Relaxed crystal structures

LiIn3As2S2 (P-4m2), relaxed in r2SCAN+rVV10:
{"group": "P-4m2", "cell": {"a": 4.19, "c": 11.458}, "sites": [["Li", "1a", 0, 0, 0], ["In", "1d", 0, 0, 0.5], ["In", "2f", 0.5, 0.5, 0.2288], ["As", "2g", 0, 0.5, 0.3642], ["S", "2g", 0, 0.5, 0.8929]]}

LiInS2 (I-42d), no spin, relaxed in r2SCAN+rVV10:
{"group": "I-42d", "cell": {"a": 5.667, "c": 11.187}, "sites": [["Li", "4a", 0, 0, 0], ["In", "4b", 0, 0, 0.5], ["S", "8d", 0.2423, 0.25, 0.125]]}
